Relaxed surfaces of VGeO4 (Cmcm)

Miller indices refer to the conventional cell with roughly a = 5.5 Å, b = 8.1 Å, c = 6.2 Å. A slab's termination, or an adsorbate's site, needn't be the most stable one. Unless it was free, the lattice is the bulk crystal's, which may come from another functional.

A (110) slab (8 Ge, 32 O and 8 V atoms, net moment 0.3 μB), relaxed in r2SCAN:
48
Lattice="4.8701 0 0 0 6.1188 0 0 0 31.3687" pbc="T T F"
O 2.628 1.524 7.809
O 0.439 3.316 7.954
O 0.443 5.87 7.968
O 2.84 4.602 8.052
V 1.934 0.14 8.663
V 1.902 2.941 8.698
Ge 4.39 4.595 8.95
O 3.575 0.016 9.918
O 1.149 1.525 9.908
O 3.576 3.051 9.916
O 1.055 4.575 10.088
Ge 4.337 1.533 10.485
Ge 1.203 4.587 11.874
O 4.214 1.531 12.239
O 2.081 3.184 12.375
O 4.411 4.589 12.443
O 2.08 5.992 12.371
V 3.56 0.007 13.422
V 3.561 3.053 13.424
O 0.179 0.133 14.436
O 2.694 1.529 14.413
O 0.179 2.926 14.438
O 2.923 4.589 14.577
Ge 1.034 1.529 15.024
Ge 2.969 4.589 16.345
O 1.08 1.53 16.791
O 3.825 3.193 16.932
O 3.824 5.985 16.931
O 1.31 4.589 16.955
V 0.443 3.066 17.946
V 0.442 6.113 17.945
O 4.462 1.53 18.925
O 1.922 0.124 18.994
O 1.923 2.932 18.997
O 4.659 4.591 19.13
Ge 2.8 1.527 19.495
Ge 4.536 4.593 20.884
O 2.948 1.515 21.281
O 0.428 3.076 21.45
O 2.854 4.585 21.461
O 0.427 6.111 21.453
Ge 4.483 1.535 22.418
V 2.069 3.2 22.706
V 2.101 6 22.671
O 1.164 1.542 23.316
O 3.564 0.257 23.414
O 3.56 2.811 23.401
O 1.376 4.583 23.559

A (112) slab (12 Ge, 48 O and 12 V atoms), relaxed in r2SCAN:
72
Lattice="4.8701 0 0 1.3207 10.9412 0 0 0 30.9503" pbc="T T F"
O 5.865 8.883 7.981
O 1.738 0.304 8.179
O 1.648 3.093 8.456
O 0.759 5.939 8.641
Ge 1.6 10.412 8.684
O 4.178 0.936 8.808
V 2.575 1.662 9.009
V 1.332 7.55 9.216
Ge 0.789 4.331 9.387
O 2.978 6.969 9.647
O 4.054 3.763 9.786
O 2.104 9.478 10.08
O 2.466 1.826 10.89
O 1.689 4.487 10.883
O 5.343 7.62 10.911
O 4.746 10.149 11.213
Ge 3.673 7.088 11.251
V 3.215 3.781 11.476
V 1.394 9.304 11.807
Ge 2.54 0.446 12.033
O 3.736 5.577 12.177
O 2.817 8.252 12.221
O 4.601 2.957 12.303
O 0.88 0.011 12.445
O 2.241 3.776 13.418
O 3.395 0.802 13.498
O 1.61 6.384 13.741
O 5.561 9.148 13.671
Ge 0.589 3.279 13.784
V 3.076 5.404 14.126
V 4.852 0.065 14.293
O 4.583 4.551 14.592
Ge 5.622 7.643 14.585
O 0.608 1.868 14.86
O 3.965 7.115 14.892
O 2.805 10.212 14.882
O 4.003 0.077 16.057
O 2.491 5.323 16.09
O 1.614 7.921 16.067
O 3.385 2.641 16.358
Ge 3.667 10.49 16.365
V 3.117 7.126 16.656
V 4.893 1.788 16.823
O 1.488 0.808 17.208
Ge 2.509 3.912 17.165
O 3.729 8.985 17.278
O 0.858 3.415 17.531
O 4.573 6.389 17.451
O 2.218 7.181 18.505
O 3.367 4.235 18.646
O 1.602 9.88 18.729
O 4.232 1.614 18.772
Ge 5.429 6.746 18.917
V 3.026 8.829 19.142
V 4.753 3.41 19.474
Ge 4.296 0.103 19.698
O 4.544 7.984 19.736
O 3.946 10.513 20.038
O 1.41 2.705 20.066
O 5.503 5.366 20.06
O 2.315 8.655 20.87
O 3.915 3.429 21.163
O 0.12 0.223 21.303
Ge 2.31 2.861 21.562
V 3.086 10.583 21.734
V 5.394 5.53 21.941
O 3.79 6.256 22.141
O 2.34 1.253 22.309
Ge 2.819 7.721 22.266
O 1.451 4.099 22.493
O 1.36 6.888 22.771
O 3.424 9.25 22.968
